Relaxed crystal structures

KBiO2 (C2/c), relaxed in HSE06:
{"group": "C2/c", "cell": {"a": 7.911, "b": 8.197, "c": 5.961, "beta": 125.28}, "sites": [["Bi", "4e", 0, 0.1, 0.25], ["K", "4e", 0, 0.6309, 0.25], ["O", "8f", 0.1878, 0.9373, 0.2235]]}

CsBiO2 (C2/c), relaxed in HSE06:
{"group": "C2/c", "cell": {"a": 8.373, "b": 9.722, "c": 5.967, "beta": 123.49}, "sites": [["Bi", "4e", 0, 0.0825, 0.25], ["Cs", "4e", 0, 0.6431, 0.25], ["O", "8f", 0.1745, 0.949, 0.211]]}

La3BiO6 (Ia-3), relaxed in HSE06:
{"group": "Ia-3", "cell": {"a": 11.283}, "sites": [["Bi", "8b", 0.25, 0.25, 0.25], ["La", "24d", 0.9686, 0, 0.25], ["O", "48e", 0.3884, 0.1504, 0.3791]]}

LiBiO2 (Ibam), relaxed in HSE06:
{"group": "Ibam", "cell": {"a": 18.742, "b": 5.353, "c": 4.651}, "sites": [["Bi", "8j", 0.0948, 0.2618, 0], ["Li", "8f", 0.2509, 0, 0.25], ["O", "8j", 0.2029, 0.2464, 0], ["O", "8j", 0.0892, 0.6507, 0]]}

RbBiO2 (C2/c), relaxed in HSE06:
{"group": "C2/c", "cell": {"a": 8.146, "b": 8.797, "c": 5.973, "beta": 124.32}, "sites": [["Bi", "4e", 0, 0.092, 0.25], ["Rb", "4e", 0, 0.636, 0.25], ["O", "8f", 0.1805, 0.9427, 0.2162]]}

BiAlO3 (R3c), relaxed in HSE06:
{"group": "R3c", "cell": {"a": 5.364, "c": 13.371}, "sites": [["Bi", "6a", 0, 0, 0], ["Al", "6a", 0, 0, 0.2221], ["O", "18b", 0.5381, 0.0118, 0.9588]]}
